Relaxed structures from a DFT study of these cases:
- butanal adsorbed on AlN(0001), with NH2 on three in four of the top Al atoms and NH3 on the rest
- the reaction N-H* + butanal → N-(butanal·H)* on AlN(0001), with NH2 on three in four of the top Al atoms and NH3 on the rest
- the reaction NH2* + butanal → N=C4H8* + H2O on AlN(0001), with NH2 on three in four of the top Al atoms and NH3 on the rest

They can include metastable forms and reference structures, such as a clean host or a free molecule. Learned potentials proposed many of the starting structures, and made any amorphous part.

A slab (Al48C4H44N60O), relaxed in r2SCAN+rVV10 with the first 57 atoms held:
157
Lattice="10.7517 0 0 -5.3759 9.3113 0 0 0 32.5" pbc="T T F"
H 1.787 0.009 6
H -0.886 1.552 6
H 1.786 3.095 6
H 7.163 3.113 6
H 4.49 4.656 6
H 1.787 6.216 6
H 7.163 6.199 6
H -0.885 7.759 6
H 1.787 9.303 6
N 7.169 0.002 7.022
N 4.48 1.552 7.023
N 9.854 1.552 7.022
N 1.793 3.106 7.022
N 7.169 3.103 7.022
N -0.896 4.656 7.023
N 4.478 4.656 7.022
N -3.583 6.209 7.023
N 1.793 6.206 7.022
N -0.897 7.76 7.023
N 4.48 7.759 7.023
N -3.583 9.31 7.023
Al 3.621 0.063 7.587
Al 0.896 1.552 7.617
Al 6.199 1.552 7.587
Al 3.62 3.04 7.587
Al -1.755 3.167 7.587
Al 0.823 4.656 7.587
Al 6.272 4.656 7.617
Al -1.755 6.144 7.587
Al 3.62 6.271 7.587
Al 0.896 7.76 7.617
Al 6.199 7.759 7.587
Al 3.621 9.248 7.587
N 3.584 0 9.482
N 8.96 0 9.482
N 0.896 1.552 9.482
N 6.272 1.552 9.482
N -1.792 3.104 9.482
N 3.584 3.104 9.482
N 0.896 4.656 9.482
N 6.272 4.656 9.482
N -1.792 6.208 9.482
N 3.584 6.208 9.482
N -4.48 7.759 9.482
N 0.896 7.759 9.482
Al 1.792 0 10.07
Al 7.168 0 10.07
Al -0.896 1.552 10.07
Al 4.48 1.552 10.07
Al 1.792 3.104 10.07
Al 7.168 3.104 10.07
Al -0.896 4.656 10.07
Al 4.48 4.656 10.07
Al -3.584 6.208 10.07
Al 1.792 6.208 10.07
Al -0.896 7.759 10.07
Al 4.48 7.759 10.07
N 1.792 0.005 11.948
N -0.89 1.552 11.947
N 7.164 3.11 11.948
N 7.164 6.203 11.948
N -0.891 7.757 11.948
N 1.788 9.306 11.947
N 4.478 1.553 11.956
N 1.79 3.103 11.954
N -0.895 4.657 11.957
N 4.482 4.654 11.954
N 1.792 6.211 11.953
N 4.48 7.757 11.956
Al 8.957 0.004 12.554
Al 0.898 1.553 12.58
Al 6.277 1.553 12.557
Al 3.581 3.107 12.572
Al 8.956 3.1 12.556
Al 0.901 4.659 12.57
Al 6.269 4.657 12.586
Al -1.798 6.212 12.56
Al 3.583 6.201 12.571
Al -4.473 7.761 12.558
Al 0.896 7.758 12.583
Al -1.792 9.305 12.559
N 8.957 0.005 14.429
N 6.279 1.552 14.433
N 8.955 3.099 14.432
N -1.803 6.211 14.439
N -4.472 7.766 14.437
N -1.787 9.301 14.438
N 0.899 1.552 14.458
N 3.578 3.1 14.461
N 0.895 4.665 14.458
N 6.267 4.658 14.467
N 3.59 6.203 14.459
N 0.896 7.756 14.463
Al 4.489 1.545 14.982
Al -0.908 4.654 14.976
Al 4.484 7.77 14.972
Al 1.801 0.007 15.065
Al 7.169 0.002 15.069
Al 9.854 1.55 15.063
Al 1.781 3.106 15.086
Al 7.169 3.102 15.074
Al 4.48 4.645 15.1
Al 1.799 6.216 15.091
Al 7.157 6.21 15.074
Al -0.892 7.749 15.073
N 7.108 0 16.929
N 1.874 0.066 16.931
N 4.53 1.444 16.915
N -0.859 1.496 16.925
N 1.641 3.154 16.928
N 7.202 3.16 16.934
N 4.512 4.535 16.943
N -0.998 4.663 16.915
N 1.91 6.311 16.937
N 7.061 6.254 16.939
N -0.876 7.643 16.937
N 4.534 7.846 16.911
H 5.376 0.905 17.186
H 3.673 0.964 17.234
H -0.057 2.067 17.202
H 6.316 3.573 17.23
H -1.885 4.198 17.194
H -0.976 5.648 17.23
H 5.376 7.333 17.226
H 1.823 8.34 17.23
H 4.574 8.847 17.183
H 1.085 0.587 17.299
H 4.584 2.366 17.346
H -0.207 4.138 17.294
H 7.024 5.32 17.334
H 3.683 7.423 17.289
H -0.049 8.075 17.335
H 7.885 0.465 17.384
H 9.11 1.954 17.377
H 7.206 2.258 17.397
H 1.786 4.059 17.356
H 2.621 5.742 17.376
H -2.863 6.655 17.368
H -1.64 8.153 17.368
H -3.599 8.459 17.352
H 2.072 2.464 17.528
H 3.732 4.15 17.456
H 4.987 5.212 17.523
H 1.09 6.337 17.529
H 0.327 2.663 19.323
H 0.551 0.133 19.528
H 9.043 1.233 19.745
O 2.97 2.064 19.651
H 3.008 0.06 19.839
C 2.427 1.008 19.878
C 0.983 0.851 20.241
C 0.183 2.141 20.273
C 9.454 1.889 20.516
H 8.882 2.818 20.5
H 0.593 2.801 21.043
H 0.95 0.326 21.207
H 9.284 1.409 21.484

A slab (Al48C4H44N60O), relaxed in r2SCAN+rVV10 with the first 57 atoms held:
157
Lattice="10.7517 0 0 -5.3759 9.3113 0 0 0 32.5" pbc="T T F"
H 1.787 0.009 6
H -0.886 1.552 6
H 1.786 3.095 6
H 7.163 3.113 6
H 4.49 4.656 6
H 1.787 6.216 6
H 7.163 6.199 6
H -0.885 7.759 6
H 1.787 9.303 6
N 7.169 0.002 7.022
N 4.48 1.552 7.023
N 9.854 1.552 7.022
N 1.793 3.106 7.022
N 7.169 3.103 7.022
N -0.896 4.656 7.023
N 4.478 4.656 7.022
N -3.583 6.209 7.023
N 1.793 6.206 7.022
N -0.897 7.76 7.023
N 4.48 7.759 7.023
N -3.583 9.31 7.023
Al 3.621 0.063 7.587
Al 0.896 1.552 7.617
Al 6.199 1.552 7.587
Al 3.62 3.04 7.587
Al -1.755 3.167 7.587
Al 0.823 4.656 7.587
Al 6.272 4.656 7.617
Al -1.755 6.144 7.587
Al 3.62 6.271 7.587
Al 0.896 7.76 7.617
Al 6.199 7.759 7.587
Al 3.621 9.248 7.587
N 3.584 0 9.482
N 8.96 0 9.482
N 0.896 1.552 9.482
N 6.272 1.552 9.482
N -1.792 3.104 9.482
N 3.584 3.104 9.482
N 0.896 4.656 9.482
N 6.272 4.656 9.482
N -1.792 6.208 9.482
N 3.584 6.208 9.482
N -4.48 7.759 9.482
N 0.896 7.759 9.482
Al 1.792 0 10.07
Al 7.168 0 10.07
Al -0.896 1.552 10.07
Al 4.48 1.552 10.07
Al 1.792 3.104 10.07
Al 7.168 3.104 10.07
Al -0.896 4.656 10.07
Al 4.48 4.656 10.07
Al -3.584 6.208 10.07
Al 1.792 6.208 10.07
Al -0.896 7.759 10.07
Al 4.48 7.759 10.07
N 1.794 0.005 11.942
N 1.79 3.105 11.948
N 4.482 4.654 11.948
N 7.164 6.203 11.944
N 1.788 9.309 11.949
N -0.893 1.546 11.951
N 4.485 1.553 11.963
N 7.161 3.103 11.954
N -0.897 4.655 11.952
N 1.788 6.217 11.956
N -0.885 7.758 11.952
N 4.477 7.762 11.96
Al -4.472 7.762 12.549
Al 8.944 0.004 12.573
Al 6.282 1.543 12.585
Al 0.901 1.553 12.57
Al 3.58 3.108 12.568
Al 8.956 3.098 12.553
Al 0.898 4.66 12.56
Al 6.269 4.656 12.578
Al -1.796 6.212 12.552
Al 3.582 6.2 12.559
Al 0.902 7.771 12.6
Al -1.791 9.305 12.556
N 0.908 1.555 14.442
N 8.958 3.096 14.426
N 0.891 4.668 14.443
N -1.802 6.211 14.428
N 3.589 6.196 14.44
N -4.469 7.766 14.423
N -1.79 9.299 14.431
N 6.288 1.532 14.48
N 3.574 3.103 14.452
N 6.265 4.66 14.455
N 0.907 7.778 14.493
N 3.562 9.309 14.46
Al 4.487 7.757 14.947
Al -0.885 1.546 15.047
Al 4.484 1.541 14.981
Al -0.91 4.654 14.967
Al 1.799 0.005 15.058
Al 1.773 3.111 15.077
Al 7.172 3.112 15.072
Al 4.48 4.644 15.081
Al 1.802 6.215 15.067
Al 7.159 6.212 15.063
Al -0.897 7.751 15.059
Al 7.179 0 15.198
N 1.867 0.101 16.919
N -0.812 1.421 16.879
N 4.347 1.555 16.89
N 1.592 3.184 16.921
N 7.216 3.19 16.925
N 4.519 4.544 16.933
N -1.012 4.649 16.902
N 7.066 6.246 16.927
N 1.91 6.293 16.903
N -0.852 7.659 16.917
N 4.563 7.813 16.866
O 7.3 0.219 16.977
H 3.418 1.136 17.117
H 4.659 8.821 17.097
H 1.012 0.546 17.248
H 4.393 2.532 17.194
H -1.89 4.149 17.168
H -1.021 5.624 17.233
H 5.39 7.278 17.186
H 0.058 7.963 17.238
H 9.032 1.432 17.316
H -0.231 2.131 17.309
H 7.279 2.238 17.27
H 6.312 3.526 17.252
H -0.197 4.139 17.259
H 7.105 5.304 17.306
H 2.657 5.777 17.345
H -2.883 6.704 17.348
H 3.693 7.454 17.261
H 1.807 4.069 17.356
H -1.504 8.276 17.388
H -3.492 8.52 17.4
H 5.033 1.031 17.46
H 1.901 2.431 17.519
H 3.693 4.287 17.452
H 5.062 5.201 17.477
H 1.085 6.243 17.482
H 1.719 8.003 18.291
C 1.784 9.093 18.311
H 3.899 9.172 18.794
N 5.904 0.284 18.887
H 8.313 2.292 19.021
C 8.329 0.121 19.26
H 0.032 8.866 19.382
H 6.064 1.049 19.53
C 8.444 1.546 19.809
H -0.148 1.631 19.757
H 2.841 8.751 20.113
H 7.653 1.739 20.544
C -0.956 1.758 20.482
H -0.874 2.759 20.911
H 9.954 1.034 21.285

A slab (Al48C4H44N60O), relaxed in r2SCAN+rVV10 with the first 57 atoms held:
157
Lattice="10.7517 0 0 -5.3759 9.3113 0 0 0 32.5" pbc="T T F"
H 1.787 0.009 6
H -0.886 1.552 6
H 1.786 3.095 6
H 7.163 3.113 6
H 4.49 4.656 6
H 1.787 6.216 6
H 7.163 6.199 6
H -0.885 7.759 6
H 1.787 9.303 6
N 7.169 0.002 7.022
N 4.48 1.552 7.023
N 9.854 1.552 7.022
N 1.793 3.106 7.022
N 7.169 3.103 7.022
N -0.896 4.656 7.023
N 4.478 4.656 7.022
N -3.583 6.209 7.023
N 1.793 6.206 7.022
N -0.897 7.76 7.023
N 4.48 7.759 7.023
N -3.583 9.31 7.023
Al 3.621 0.063 7.587
Al 0.896 1.552 7.617
Al 6.199 1.552 7.587
Al 3.62 3.04 7.587
Al -1.755 3.167 7.587
Al 0.823 4.656 7.587
Al 6.272 4.656 7.617
Al -1.755 6.144 7.587
Al 3.62 6.271 7.587
Al 0.896 7.76 7.617
Al 6.199 7.759 7.587
Al 3.621 9.248 7.587
N 3.584 0 9.482
N 8.96 0 9.482
N 0.896 1.552 9.482
N 6.272 1.552 9.482
N -1.792 3.104 9.482
N 3.584 3.104 9.482
N 0.896 4.656 9.482
N 6.272 4.656 9.482
N -1.792 6.208 9.482
N 3.584 6.208 9.482
N -4.48 7.759 9.482
N 0.896 7.759 9.482
Al 1.792 0 10.07
Al 7.168 0 10.07
Al -0.896 1.552 10.07
Al 4.48 1.552 10.07
Al 1.792 3.104 10.07
Al 7.168 3.104 10.07
Al -0.896 4.656 10.07
Al 4.48 4.656 10.07
Al -3.584 6.208 10.07
Al 1.792 6.208 10.07
Al -0.896 7.759 10.07
Al 4.48 7.759 10.07
N 1.788 0.006 11.948
N 1.788 3.1 11.949
N 4.484 4.655 11.947
N 1.791 6.213 11.949
N 7.165 6.203 11.947
N -0.89 7.759 11.948
N -0.893 1.55 11.953
N 4.481 1.552 11.956
N 7.168 3.107 11.953
N -0.895 4.654 11.956
N 4.478 7.761 11.958
N 1.79 9.309 11.953
Al 8.956 0.004 12.572
Al 0.894 1.553 12.585
Al 6.276 1.553 12.567
Al 3.578 3.109 12.558
Al 8.961 3.098 12.569
Al 0.903 4.658 12.561
Al 6.272 4.655 12.58
Al -1.794 6.212 12.557
Al 3.583 6.202 12.559
Al -4.474 7.76 12.557
Al 0.897 7.761 12.584
Al -1.795 9.306 12.556
N 3.574 3.107 14.437
N 0.906 4.663 14.439
N -1.794 6.212 14.434
N 3.586 6.198 14.439
N -4.474 7.759 14.434
N -1.797 9.305 14.433
N 0.893 1.554 14.466
N 6.271 1.558 14.454
N -1.783 3.1 14.456
N 6.271 4.654 14.458
N 0.898 7.761 14.465
N 3.577 9.309 14.462
Al 4.467 1.55 14.972
Al -0.89 4.665 14.978
Al 4.487 7.752 14.977
Al 7.155 0.004 15.092
Al 9.859 1.543 15.1
Al 1.784 3.106 15.075
Al 7.177 3.112 15.076
Al 4.483 4.646 15.068
Al -3.584 6.21 15.069
Al 1.799 6.216 15.075
Al -0.899 7.758 15.073
Al -3.583 9.31 15.074
N 1.825 0.047 16.934
N 7.014 0.05 16.939
N 9.888 1.416 16.945
N 4.375 1.55 16.91
N 1.696 3.149 16.936
N 7.253 3.215 16.917
N 4.511 4.554 16.935
N -0.825 4.731 16.916
N 7.11 6.2 16.935
N 1.883 6.288 16.937
N -0.877 7.702 16.935
N 4.522 7.679 16.916
H 0.948 0.472 17.239
H 3.488 1.087 17.189
H 4.4 2.53 17.234
H 0.027 4.232 17.228
H 7.216 5.219 17.203
H -0.797 5.73 17.197
H 5.365 7.148 17.201
H 3.657 7.205 17.231
H -0.075 8.256 17.24
H 5.167 1.02 17.283
H -1.657 4.292 17.31
H 5.334 5.029 17.296
H 1.097 6.789 17.336
H 4.579 8.629 17.29
H 7.176 0.941 17.388
H 9.052 1.099 17.415
H 1.631 2.227 17.351
H 7.933 2.672 17.429
H 2.519 3.549 17.374
H 3.743 5.058 17.365
H 1.827 5.376 17.377
H -2.851 6.656 17.377
H -1.663 8.167 17.375
H -3.56 8.449 17.383
H -0.429 2.111 17.538
H 6.398 3.263 17.455
H 2.03 8.632 17.52
H 6.169 2.016 19.31
H 6.116 4.574 19.485
H 3.971 3.241 19.557
O 8.7 2.917 19.723
C 8.038 3.902 19.952
H -2.237 4.909 19.954
C 5.906 2.539 20.233
C 6.57 3.905 20.232
H 3.924 1.653 20.33
C 4.392 2.638 20.367
H 6.326 1.933 21.041
H 6.421 4.432 21.185
H 4.107 3.109 21.311

A slab (Al48C4H44N60O), relaxed in r2SCAN+rVV10 with the first 57 atoms held:
157
Lattice="10.7517 0 0 -5.3759 9.3113 0 0 0 32.5" pbc="T T F"
H 1.787 0.009 6
H -0.886 1.552 6
H 1.786 3.095 6
H 7.163 3.113 6
H 4.49 4.656 6
H 1.787 6.216 6
H 7.163 6.199 6
H -0.885 7.759 6
H 1.787 9.303 6
N 7.169 0.002 7.022
N 4.48 1.552 7.023
N 9.854 1.552 7.022
N 1.793 3.106 7.022
N 7.169 3.103 7.022
N -0.896 4.656 7.023
N 4.478 4.656 7.022
N -3.583 6.209 7.023
N 1.793 6.206 7.022
N -0.897 7.76 7.023
N 4.48 7.759 7.023
N -3.583 9.31 7.023
Al 3.621 0.063 7.587
Al 0.896 1.552 7.617
Al 6.199 1.552 7.587
Al 3.62 3.04 7.587
Al -1.755 3.167 7.587
Al 0.823 4.656 7.587
Al 6.272 4.656 7.617
Al -1.755 6.144 7.587
Al 3.62 6.271 7.587
Al 0.896 7.76 7.617
Al 6.199 7.759 7.587
Al 3.621 9.248 7.587
N 3.584 0 9.482
N 8.96 0 9.482
N 0.896 1.552 9.482
N 6.272 1.552 9.482
N -1.792 3.104 9.482
N 3.584 3.104 9.482
N 0.896 4.656 9.482
N 6.272 4.656 9.482
N -1.792 6.208 9.482
N 3.584 6.208 9.482
N -4.48 7.759 9.482
N 0.896 7.759 9.482
Al 1.792 0 10.07
Al 7.168 0 10.07
Al -0.896 1.552 10.07
Al 4.48 1.552 10.07
Al 1.792 3.104 10.07
Al 7.168 3.104 10.07
Al -0.896 4.656 10.07
Al 4.48 4.656 10.07
Al -3.584 6.208 10.07
Al 1.792 6.208 10.07
Al -0.896 7.759 10.07
Al 4.48 7.759 10.07
N 1.792 0.007 11.946
N 7.162 6.204 11.946
N -0.89 7.756 11.946
N -0.893 1.549 11.951
N 4.48 1.553 11.958
N 1.786 3.104 11.95
N 7.169 3.109 11.951
N -0.896 4.655 11.958
N 4.484 4.651 11.951
N 1.794 6.214 11.951
N 4.479 7.758 11.958
N 1.787 9.309 11.951
Al 8.952 0.002 12.564
Al 0.896 1.553 12.58
Al 6.278 1.556 12.565
Al 3.575 3.106 12.566
Al 8.96 3.097 12.565
Al 0.902 4.663 12.565
Al 6.271 4.655 12.584
Al -1.8 6.212 12.557
Al 3.586 6.198 12.566
Al -4.473 7.764 12.555
Al 0.897 7.759 12.584
Al -1.791 9.302 12.555
N 6.277 1.565 14.449
N -1.783 3.094 14.449
N 0.9 4.678 14.449
N -1.81 6.211 14.433
N -4.469 7.774 14.431
N -1.785 9.295 14.431
N 3.57 9.306 14.447
N 0.895 1.554 14.457
N 3.563 3.097 14.45
N 6.272 4.654 14.462
N 3.599 6.191 14.45
N 0.896 7.76 14.463
Al 4.477 1.544 14.966
Al -0.901 4.664 14.969
Al 4.489 7.758 14.966
Al 1.808 0.009 15.065
Al 7.153 0.005 15.085
Al 9.858 1.536 15.076
Al 1.765 3.113 15.079
Al 7.18 3.114 15.086
Al 4.486 4.629 15.085
Al 1.811 6.226 15.086
Al 7.154 6.218 15.074
Al -0.899 7.743 15.076
N 7.003 0.06 16.931
N 1.882 0.177 16.911
N 9.891 1.369 16.923
N 4.433 1.482 16.896
N 1.563 3.174 16.924
N 7.302 3.22 16.932
N 4.532 4.424 16.928
N -0.931 4.734 16.898
N 6.974 6.207 16.918
N 1.969 6.364 16.928
N -0.797 7.596 16.92
N 4.564 7.753 16.896
H 0.982 0.521 17.241
H 5.202 0.882 17.215
H 3.511 1.071 17.156
H 4.547 2.439 17.247
H -1.832 4.361 17.219
H -0.831 5.738 17.163
H 5.386 7.166 17.162
H 3.68 7.37 17.247
H 4.686 8.725 17.203
H -0.156 4.164 17.251
H 7.099 5.257 17.26
H -0.033 8.176 17.26
H 7.168 0.926 17.421
H 9.035 1.111 17.392
H -0.374 2.088 17.443
H 7.958 2.635 17.427
H 1.81 4.032 17.396
H 3.673 4.193 17.406
H 2.609 5.743 17.402
H 1.89 2.379 17.458
H 6.444 3.318 17.461
H 5.061 5.086 17.48
H 1.135 6.488 17.487
H -3.211 6.786 17.52
H -1.572 7.771 17.543
H 1.97 8.584 17.465
H -3.254 8.705 17.502
H -0.099 0.375 19.404
H 2.312 0.972 19.482
H 0.476 2.824 19.456
O -2.752 7.747 19.645
H -1.089 2.506 20.207
C 0.301 0.842 20.31
C -0.015 2.331 20.298
C 1.813 0.58 20.371
C -3.296 8.425 20.483
H -0.192 0.359 21.161
H 0.329 2.813 21.216
H 2.221 1.071 21.264
H -3.672 7.949 21.419

A slab (Al48C4H44N60O), relaxed in r2SCAN+rVV10 with the first 57 atoms held:
157
Lattice="10.7517 0 0 -5.3759 9.3113 0 0 0 32.5" pbc="T T F"
H 1.787 0.009 6
H -0.886 1.552 6
H 1.786 3.095 6
H 7.163 3.113 6
H 4.49 4.656 6
H 1.787 6.216 6
H 7.163 6.199 6
H -0.885 7.759 6
H 1.787 9.303 6
N 7.169 0.002 7.022
N 4.48 1.552 7.023
N 9.854 1.552 7.022
N 1.793 3.106 7.022
N 7.169 3.103 7.022
N -0.896 4.656 7.023
N 4.478 4.656 7.022
N -3.583 6.209 7.023
N 1.793 6.206 7.022
N -0.897 7.76 7.023
N 4.48 7.759 7.023
N -3.583 9.31 7.023
Al 3.621 0.063 7.587
Al 0.896 1.552 7.617
Al 6.199 1.552 7.587
Al 3.62 3.04 7.587
Al -1.755 3.167 7.587
Al 0.823 4.656 7.587
Al 6.272 4.656 7.617
Al -1.755 6.144 7.587
Al 3.62 6.271 7.587
Al 0.896 7.76 7.617
Al 6.199 7.759 7.587
Al 3.621 9.248 7.587
N 3.584 0 9.482
N 8.96 0 9.482
N 0.896 1.552 9.482
N 6.272 1.552 9.482
N -1.792 3.104 9.482
N 3.584 3.104 9.482
N 0.896 4.656 9.482
N 6.272 4.656 9.482
N -1.792 6.208 9.482
N 3.584 6.208 9.482
N -4.48 7.759 9.482
N 0.896 7.759 9.482
Al 1.792 0 10.07
Al 7.168 0 10.07
Al -0.896 1.552 10.07
Al 4.48 1.552 10.07
Al 1.792 3.104 10.07
Al 7.168 3.104 10.07
Al -0.896 4.656 10.07
Al 4.48 4.656 10.07
Al -3.584 6.208 10.07
Al 1.792 6.208 10.07
Al -0.896 7.759 10.07
Al 4.48 7.759 10.07
N 1.791 0.007 11.945
N 7.162 6.203 11.946
N -0.889 7.756 11.945
N -0.893 1.549 11.952
N 4.481 1.555 11.958
N 1.787 3.103 11.951
N 7.169 3.109 11.952
N -0.894 4.654 11.958
N 4.483 4.652 11.95
N 1.794 6.212 11.951
N 4.478 7.759 11.958
N 1.788 9.31 11.951
Al -1.792 9.305 12.55
Al 8.954 0.003 12.567
Al 0.895 1.554 12.582
Al 6.279 1.556 12.566
Al 3.575 3.109 12.566
Al 8.96 3.096 12.568
Al 0.903 4.661 12.568
Al 6.27 4.654 12.584
Al -1.798 6.21 12.552
Al 3.585 6.199 12.568
Al -4.473 7.762 12.553
Al 0.899 7.759 12.581
N 6.277 1.564 14.449
N 3.564 3.102 14.45
N -1.804 6.21 14.426
N -4.469 7.767 14.428
N -1.788 9.299 14.424
N 0.896 1.553 14.46
N -1.783 3.094 14.453
N 0.902 4.675 14.453
N 6.268 4.655 14.464
N 3.597 6.193 14.453
N 0.899 7.759 14.46
N 3.573 9.308 14.453
Al 4.475 1.549 14.961
Al -0.899 4.663 14.97
Al 4.49 7.757 14.969
Al 1.803 0.005 15.058
Al 7.155 0.006 15.089
Al 9.86 1.537 15.091
Al 1.769 3.109 15.087
Al 7.178 3.114 15.092
Al 4.483 4.632 15.094
Al 1.809 6.226 15.086
Al 7.16 6.212 15.063
Al -0.896 7.749 15.056
N 1.88 0.068 16.926
N 7.005 0.051 16.935
N 9.904 1.383 16.937
N 4.43 1.453 16.882
N 1.58 3.17 16.927
N 7.297 3.217 16.935
N 4.531 4.459 16.933
N -0.936 4.744 16.903
N 7.058 6.241 16.929
N 1.957 6.362 16.929
N -0.866 7.637 16.919
N 4.58 7.754 16.902
H 1.046 0.565 17.238
H 5.224 0.869 17.176
H 3.538 0.998 17.165
H -1.835 4.353 17.214
H 7.061 5.273 17.247
H -0.871 5.747 17.176
H 5.411 7.194 17.183
H -0.03 8.123 17.24
H 4.689 8.73 17.207
H 4.515 2.379 17.303
H -0.158 4.188 17.271
H 3.708 7.36 17.269
H -3.592 8.459 17.343
H 7.187 0.91 17.433
H 9.07 1.125 17.442
H -0.322 2.08 17.45
H 7.957 2.638 17.431
H 1.795 4.057 17.362
H 3.719 4.145 17.446
H 2.619 5.742 17.377
H -2.873 6.64 17.372
H -1.626 8.146 17.357
H 1.944 2.444 17.531
H 6.44 3.311 17.467
H 5.065 5.084 17.518
H 1.144 6.46 17.522
H 1.972 8.567 17.458
H 5.137 0.072 19.278
H -2.505 8.21 19.514
O 3.196 1.988 19.643
H -0.333 6.912 19.68
H 1.493 0.92 19.791
C 2.604 0.954 19.848
C -2.12 8.966 20.212
C -0.601 8.986 20.229
C -0.014 7.601 20.466
H 1.077 7.628 20.464
H 5.117 0.376 20.995
H -2.532 8.666 21.186
H -0.336 7.189 21.426

A slab (Al48C4H44N60O), relaxed in r2SCAN+rVV10 with the first 57 atoms held:
157
Lattice="10.7517 0 0 -5.3759 9.3113 0 0 0 32.5" pbc="T T F"
H 1.787 0.009 6
H -0.886 1.552 6
H 1.786 3.095 6
H 7.163 3.113 6
H 4.49 4.656 6
H 1.787 6.216 6
H 7.163 6.199 6
H -0.885 7.759 6
H 1.787 9.303 6
N 7.169 0.002 7.022
N 4.48 1.552 7.023
N 9.854 1.552 7.022
N 1.793 3.106 7.022
N 7.169 3.103 7.022
N -0.896 4.656 7.023
N 4.478 4.656 7.022
N -3.583 6.209 7.023
N 1.793 6.206 7.022
N -0.897 7.76 7.023
N 4.48 7.759 7.023
N -3.583 9.31 7.023
Al 3.621 0.063 7.587
Al 0.896 1.552 7.617
Al 6.199 1.552 7.587
Al 3.62 3.04 7.587
Al -1.755 3.167 7.587
Al 0.823 4.656 7.587
Al 6.272 4.656 7.617
Al -1.755 6.144 7.587
Al 3.62 6.271 7.587
Al 0.896 7.76 7.617
Al 6.199 7.759 7.587
Al 3.621 9.248 7.587
N 3.584 0 9.482
N 8.96 0 9.482
N 0.896 1.552 9.482
N 6.272 1.552 9.482
N -1.792 3.104 9.482
N 3.584 3.104 9.482
N 0.896 4.656 9.482
N 6.272 4.656 9.482
N -1.792 6.208 9.482
N 3.584 6.208 9.482
N -4.48 7.759 9.482
N 0.896 7.759 9.482
Al 1.792 0 10.07
Al 7.168 0 10.07
Al -0.896 1.552 10.07
Al 4.48 1.552 10.07
Al 1.792 3.104 10.07
Al 7.168 3.104 10.07
Al -0.896 4.656 10.07
Al 4.48 4.656 10.07
Al -3.584 6.208 10.07
Al 1.792 6.208 10.07
Al -0.896 7.759 10.07
Al 4.48 7.759 10.07
N 1.79 0.007 11.945
N 7.162 6.204 11.946
N -0.889 7.755 11.945
N -0.893 1.549 11.951
N 4.48 1.554 11.958
N 1.786 3.104 11.95
N 7.169 3.109 11.951
N -0.895 4.655 11.958
N 4.484 4.652 11.951
N 1.795 6.213 11.952
N 4.479 7.758 11.959
N 1.788 9.309 11.951
Al -1.792 9.302 12.55
Al 8.954 0.003 12.567
Al 0.895 1.555 12.58
Al 6.28 1.556 12.563
Al 3.575 3.108 12.564
Al 8.961 3.097 12.567
Al 0.902 4.663 12.567
Al 6.271 4.655 12.585
Al -1.8 6.211 12.555
Al 3.586 6.199 12.568
Al -4.473 7.762 12.556
Al 0.898 7.759 12.584
N 6.277 1.564 14.446
N 3.562 3.099 14.448
N -1.809 6.21 14.43
N -4.469 7.772 14.432
N -1.787 9.295 14.424
N 0.895 1.556 14.457
N -1.782 3.094 14.451
N 0.901 4.677 14.453
N 6.272 4.655 14.464
N 3.599 6.192 14.454
N 0.897 7.759 14.462
N 3.572 9.307 14.451
Al 4.475 1.543 14.954
Al -0.901 4.664 14.972
Al 4.489 7.758 14.972
Al 1.805 0.01 15.056
Al 7.154 0.005 15.086
Al 9.859 1.537 15.087
Al 1.767 3.113 15.083
Al 7.181 3.111 15.086
Al 4.487 4.629 15.086
Al 1.81 6.225 15.089
Al 7.158 6.217 15.075
Al -0.9 7.744 15.067
N 1.877 0.143 16.913
N 7 0.057 16.933
N 9.891 1.373 16.934
N 4.428 1.471 16.88
N 1.572 3.158 16.927
N 7.288 3.213 16.93
N 4.523 4.415 16.931
N -0.939 4.74 16.901
N 6.986 6.202 16.924
N 1.96 6.358 16.931
N -0.806 7.602 16.913
N 4.566 7.744 16.903
H 3.518 1.035 17.145
H 0.983 0.528 17.221
H 5.215 0.888 17.191
H 4.525 2.43 17.233
H -1.842 4.371 17.221
H 7.063 5.237 17.242
H -0.842 5.746 17.165
H 5.389 7.16 17.17
H -0.025 8.167 17.239
H 4.685 8.711 17.227
H -0.17 4.171 17.265
H 3.685 7.356 17.255
H 7.173 0.92 17.425
H 9.042 1.103 17.409
H 7.942 2.642 17.444
H 6.426 3.32 17.448
H 1.783 4.013 17.42
H 3.653 4.177 17.386
H 2.596 5.735 17.408
H -3.407 8.583 17.417
H -0.369 2.083 17.462
H 1.868 2.363 17.479
H 5.031 5.079 17.501
H 1.128 6.486 17.492
H -3.149 6.719 17.534
H -1.582 7.846 17.512
H 1.973 8.58 17.464
H -0.256 9.161 19.244
H 3.418 1.759 19.482
H 5.91 2.237 19.483
O -2.681 8.069 19.737
H 1.454 0.337 19.908
C -2.885 9.244 19.928
C 4.976 0.404 20.174
C 3.558 0.946 20.209
H 7.031 1.101 20.235
C 6.019 1.507 20.29
H -0.274 8.983 20.976
H 3.319 1.406 21.179
H 5.927 2.049 21.234
